Relaxed surfaces of CdAl2S4 (Fd-3m)

Miller indices refer to the conventional cell with roughly a = 10.2 Å. A slab's termination, or an adsorbate's site, needn't be the most stable one. Unless it was free, the lattice is the bulk crystal's, which may come from another functional.

A (311) slab (16 Al, 8 Cd and 32 S atoms), relaxed in r2SCAN+rVV10 with the first 22 atoms held:
56
Lattice="7.2606 0 0 -3.6303 12.0404 0 0 0 26.7638" pbc="T T F"
Al 0 3.284 11.192
Al 3.63 3.284 11.192
Al 1.815 9.304 11.192
Cd -1.815 7.115 11.579
S 1.815 4.801 11.746
S 5.445 4.677 12.01
S 0.206 10.884 12.097
S 3.424 10.884 12.097
Al 5.445 0.547 12.74
S -0.206 2.251 13.382
S 3.836 2.251 13.382
S 1.815 8.458 13.47
S -1.815 8.334 13.733
Cd 1.815 6.02 13.901
Al 5.445 3.831 14.288
Al 0 9.851 14.288
Al 3.63 9.851 14.288
Cd 1.815 1.642 14.675
S 1.815 11.369 14.842
S -1.815 11.245 15.105
S -0.206 5.411 15.193
S 3.836 5.411 15.193
S 2.949 1.531 6.898
S -1.751 7.508 7.028
S 1.873 7.255 7.464
Cd 5.576 5.277 7.871
Al 3.719 8.573 8.227
Al -0.008 8.618 8.254
Al 2.11 2.788 8.427
S -1.825 10.177 8.444
Cd 4.448 0.476 8.522
S 1.742 10.198 8.814
S 0.301 4.223 8.868
S 3.564 4.449 9.052
Al 1.854 6.06 9.581
S 0.226 7.643 10.328
S 3.415 7.725 10.345
S 5.422 1.75 10.532
S 1.829 1.816 10.468
Cd -1.833 11.243 10.681
Al -1.724 7.023 16.007
S 3.877 8.724 16.49
S 5.397 2.921 16.576
S -0.187 8.842 16.551
S 1.844 2.844 16.819
Cd 5.075 0.485 17.182
Al 3.71 4.505 17.292
Al -1.959 10.542 17.284
Cd 1.819 7.691 17.435
Al -0.008 4.215 17.795
S -1.759 5.847 18.096
S 3.53 11.588 18.267
S 1.947 5.519 18.442
Al 1.218 1.367 18.512
S -0.589 11.912 18.538
S 0.06 2.862 19.624

A (311) slab (32 Al, 16 Cd and 64 S atoms), relaxed in r2SCAN+rVV10:
112
Lattice="12.5758 0 0 4.1919 13.903 0 0 0 26.7638" pbc="T T F"
S 8.462 1.732 7.553
S 10.986 12.578 7.646
S 8.835 5.418 7.683
S 3.656 8.236 7.804
S 0.805 1.423 7.867
S 9.976 8.527 7.88
Al 8.147 7.445 8.047
S 2.046 4.881 8.081
S 4.225 11.88 8.125
Cd 10.924 2.157 8.164
Cd 14.132 9.017 8.713
Al 2.407 2.68 8.842
S 3.714 0.79 8.907
Cd 7.477 3.557 8.927
Al 3.821 6.153 8.864
Al 5.167 9.936 8.946
Al 5.922 13.38 8.909
Al 12.418 13.706 8.861
Al 10.53 6.373 9.001
Cd 9.793 10.953 8.988
S 6.309 7.816 9.133
S 5.129 4.343 9.465
S 7.162 11.242 9.458
S 11.458 4.261 9.604
S 12.546 7.349 9.661
S 13.64 11.135 9.724
S 10.386 0.301 9.786
Al 13.561 5.276 10.261
Al 15.657 12.189 10.299
Cd 4.998 0.427 11.037
S 2.161 3.347 11.021
S 3.073 6.39 11.009
S 9.64 6.587 11.122
S 4.363 10.238 11.065
S 5.13 13.312 11.071
S 11.65 13.581 11.082
S 8.452 3.104 11.27
S 10.587 10.089 11.295
Cd 7.272 7.345 11.427
Al 4.309 4.416 11.748
Al 10.42 4.347 11.832
Al 6.408 11.411 11.809
Al 9.375 0.886 11.894
Al 11.527 7.91 11.893
Al 12.556 11.322 11.854
Cd 0.967 1.568 12.27
Cd 3.102 8.513 12.321
S 12.387 5.682 12.365
S 14.472 12.602 12.448
S 5.233 2.409 12.638
S 11.22 2.251 12.669
S 6.197 5.533 12.71
S 13.355 9.196 12.734
S 7.385 9.422 12.731
S 8.324 12.537 12.664
Al 7.306 3.411 13.367
Al 9.461 10.492 13.397
S 9.382 4.481 14.033
S 3.413 4.707 14.03
S 8.444 1.366 14.1
S 10.571 8.37 14.054
S 11.535 11.494 14.126
S 5.547 11.652 14.095
S 2.295 1.301 14.315
Cd 13.666 5.39 14.443
S 4.38 8.221 14.399
Cd 15.801 12.335 14.494
Al 4.212 2.581 14.91
Al 5.241 5.993 14.871
Al 6.348 9.556 14.932
Al 7.392 13.017 14.87
Al 10.359 2.492 14.954
Al 12.459 9.487 15.015
Cd 9.496 6.558 15.336
S 6.18 3.815 15.469
S 8.315 10.799 15.493
S 7.128 7.316 15.642
S 5.118 0.322 15.681
S 11.638 0.591 15.693
S 12.404 3.665 15.698
S 14.606 10.556 15.743
Cd 11.77 13.476 15.727
S 13.695 7.513 15.754
Al 1.111 1.714 16.465
Al 3.207 8.627 16.503
S 3.128 2.768 17.04
S 6.381 13.602 16.978
S 4.221 6.554 17.103
S 5.31 9.642 17.16
S 9.605 2.661 17.306
S 11.639 9.56 17.299
S 10.459 6.087 17.63
Cd 6.975 2.951 17.776
Al 11.6 3.967 17.818
Al 6.237 7.53 17.763
Cd 9.291 10.346 17.837
Al 4.349 0.197 17.902
Al 10.845 0.523 17.855
Al 12.947 7.75 17.9
Al 14.361 11.223 17.922
S 13.054 13.113 17.857
Cd 2.636 4.886 18.051
S 12.543 2.023 18.639
Cd 5.844 11.746 18.6
Al 8.621 6.458 18.716
S 14.722 9.022 18.683
S 6.792 5.376 18.884
S 15.963 12.48 18.896
S 13.112 5.667 18.96
S 5.781 1.325 19.118
S 7.933 8.485 19.081
S 8.305 12.171 19.211

A (311) slab (16 Al, 8 Cd and 32 S atoms), relaxed in r2SCAN+rVV10 with the first 20 atoms held:
56
Lattice="7.2606 0 0 -3.6303 12.0404 0 0 0 27.5816" pbc="T T F"
Al 5.445 0.547 11.834
S -0.206 2.251 12.476
S 3.836 2.251 12.476
S 1.815 8.458 12.564
S -1.815 8.334 12.827
Cd 1.815 6.02 12.995
Al 5.445 3.831 13.382
Al 0 9.851 13.382
Al 3.63 9.851 13.382
Cd 1.815 1.642 13.769
S 1.815 11.369 13.936
S -1.815 11.245 14.2
S -0.206 5.411 14.288
S 3.836 5.411 14.288
Al -1.815 7.115 14.93
S -0.206 8.819 15.572
S 3.836 8.819 15.572
S 5.445 2.985 15.66
S 1.815 2.861 15.923
Cd 5.445 0.547 16.091
Al 1.815 3.429 7.932
S 0.024 4.577 8.068
S 3.607 4.577 8.068
Al 1.815 6.093 9.082
S 0.255 7.824 9.227
S 3.375 7.824 9.227
S 1.815 1.836 9.422
S 5.445 1.735 9.636
Cd -1.815 11.533 10.161
Al -0.17 3.283 10.297
Al 3.801 3.283 10.297
Al 1.815 9.043 10.384
Cd -1.815 7.242 10.551
S 1.815 4.68 10.904
S 5.445 4.771 11.117
S 0.265 10.837 11.115
S 3.366 10.837 11.115
Al -1.815 10.473 16.342
Al 0.091 4.359 16.578
Al 3.539 4.359 16.578
S 5.445 5.883 17.034
Cd 1.815 8.274 17.07
S 1.815 5.821 17.167
S -3.392 11.905 17.348
S -0.238 11.905 17.348
Al 1.815 1.785 18.232
S 0.166 3.352 18.687
S 3.464 3.352 18.687
Cd -1.815 7.503 18.73
S 1.815 9.475 19.215
Cd 5.445 2.192 19.375
Al 0.064 11.105 19.53
Al 3.567 11.105 19.53
S -1.815 9.584 19.785
S 1.815 0.511 20.201
S 5.445 0.14 20.67

A (100) slab (16 Al, 8 Cd and 32 S atoms), relaxed in r2SCAN+rVV10 with the first 26 atoms held:
56
Lattice="7.2606 0 0 0 14.5212 0 0 0 24.6481" pbc="T T F"
S 1.609 1.815 10.895
S 5.651 1.815 10.895
S 1.609 9.076 10.895
S 5.651 9.076 10.895
Al 0 0 11.041
Al 0 3.63 11.041
Al 0 7.261 11.041
Al 0 10.891 11.041
S 1.609 5.445 11.186
S 5.651 5.445 11.186
S 1.609 12.706 11.186
S 5.651 12.706 11.186
Cd 3.63 1.815 12.324
Cd 3.63 9.076 12.324
S 0 3.836 13.462
S 0 7.055 13.462
S 0 11.097 13.462
S 0 14.315 13.462
Al 1.815 5.445 13.608
Al 5.445 5.445 13.608
Al 1.815 12.706 13.608
Al 5.445 12.706 13.608
S 3.63 3.836 13.753
S 3.63 7.055 13.753
S 3.63 11.097 13.753
S 3.63 14.315 13.753
Cd 0 12.706 7.873
S 3.63 3.465 8.092
S 3.63 7.425 8.092
S 3.63 0.359 8.206
S 3.63 10.532 8.206
S 0 0.438 8.379
S 0 10.453 8.379
Al 1.933 2.004 8.637
Al 5.327 2.004 8.637
S 0 3.476 8.58
S 0 7.415 8.58
Al 1.933 8.887 8.637
Al 5.327 8.887 8.637
Cd 3.63 12.706 9.509
Cd 3.63 5.445 9.641
Cd 0 1.912 15.08
Cd 0 8.979 15.08
Al 3.63 0.36 15.977
Al 3.63 3.75 16.029
Al 3.63 7.141 16.029
Al 3.63 10.531 15.977
S 1.969 5.445 16.11
S 5.292 5.445 16.11
S 2.202 12.706 16.157
S 5.059 12.706 16.157
S 2.066 1.888 16.516
S 5.195 1.888 16.516
S 2.066 9.003 16.516
S 5.195 9.003 16.516
Cd 0 12.706 16.796

A (110) slab (12 Al, 6 Cd and 24 S atoms), relaxed in r2SCAN+rVV10 with the first 14 atoms held:
42
Lattice="7.2606 0 0 0 10.2681 0 0 0 23.6617" pbc="T T F"
Al 0 0 10.82
Al 3.63 0 10.82
S 3.836 2.421 10.82
S 7.055 2.421 10.82
Cd 1.815 3.851 10.82
Cd 5.445 6.418 10.82
S 0.206 7.847 10.82
S 3.424 7.847 10.82
S 5.445 0.146 12.43
S 1.815 10.122 12.43
Al 5.445 2.567 12.635
Al 1.815 7.701 12.635
S 5.445 4.988 12.841
S 1.815 5.28 12.841
S 3.857 2.981 6.998
S 7.034 2.981 6.998
S 0.227 7.287 6.998
S 3.404 7.287 6.998
Al 0 5.134 7.616
Al 3.63 5.134 7.616
Cd 1.815 1.886 7.74
Cd 5.445 8.382 7.74
S 5.445 4.933 8.939
S 1.815 5.335 8.939
Al 5.445 2.54 8.964
Al 1.815 7.728 8.964
S 5.445 0.143 9.095
S 1.815 10.125 9.095
S 3.656 2.666 14.261
S 7.235 2.666 14.261
S 0.026 7.602 14.261
S 3.605 7.602 14.261
Al 0 5.134 14.545
Al 3.63 5.134 14.545
Cd 1.815 0.843 14.972
Cd 5.445 9.425 14.972
Al 5.445 2.616 15.73
Al 1.815 7.652 15.73
S 5.445 4.896 16.108
S 1.815 5.372 16.108
S 5.445 0.745 16.82
S 1.815 9.523 16.82

A (210) slab (20 Al, 10 Cd and 40 S atoms), relaxed in r2SCAN+rVV10 with the first 28 atoms held:
70
Lattice="10.2681 0 0 -5.134 11.48 0 0 0 25.4814" pbc="T T F"
S 4.988 2.231 10.634
Al 2.567 2.296 10.829
Al 0 8.036 10.829
S 2.421 8.231 10.764
S -2.421 7.841 10.894
S 0.146 2.361 11.025
Cd 3.851 6.314 11.403
S 0.146 10.267 11.782
S 7.847 4.787 11.912
S 2.421 4.397 12.042
Al 0 4.592 11.977
Al 2.567 10.332 11.977
S 4.988 10.397 12.173
Cd 6.418 2.87 12.551
S -0.146 6.823 12.93
Al 0 1.148 13.125
S 2.421 1.343 13.06
Al -2.567 6.888 13.125
S 7.847 0.953 13.19
S 5.28 6.953 13.321
Cd -1.284 10.906 13.699
S 0.146 3.379 14.078
S 2.713 9.379 14.208
Al 2.567 3.444 14.273
S -2.713 8.989 14.338
Al 5.134 9.184 14.273
S 4.988 3.509 14.469
Cd 1.284 7.462 14.847
S 0.638 1.299 6.84
S 2.927 7.381 7.1
S 4.889 1.262 7.435
S -2.952 7.129 7.412
Al 2.579 1.395 7.784
Al 5.164 7.353 7.858
Cd 1.671 5.648 8.197
S 4.79 9.53 8.275
S 7.511 3.662 8.362
S 0.164 9.244 8.645
Cd 9.273 1.775 8.656
Al 5.289 3.27 8.657
S 2.827 3.491 8.7
Al 2.523 9.205 8.675
Al 7.642 5.845 9.272
S 5.237 5.658 9.464
Al 0.064 11.447 9.491
S 2.453 11.429 9.738
S 2.759 0.185 9.753
S -0.169 5.815 9.817
Cd -3.881 9.695 10.116
Al 7.65 0.224 15.316
S 2.744 5.52 15.426
S 4.94 11.37 15.369
Al 5.146 5.703 15.5
S 7.541 5.861 15.553
S 0.194 11.436 15.766
Cd -0.931 3.957 16.383
Al -2.4 8.009 16.39
S 2.897 2.187 16.452
Al 5.304 2.493 16.468
S 5.2 7.964 16.462
S 7.538 2.044 16.744
S -0.163 7.697 16.839
Cd 1.721 0.072 16.884
Al 2.593 4.271 17.368
Al -0.029 9.837 17.445
Cd 3.294 8.935 17.548
S 4.893 4.475 17.695
S -2.283 9.724 18.026
S 0.643 4.378 18.29
S 1.718 10.184 18.754
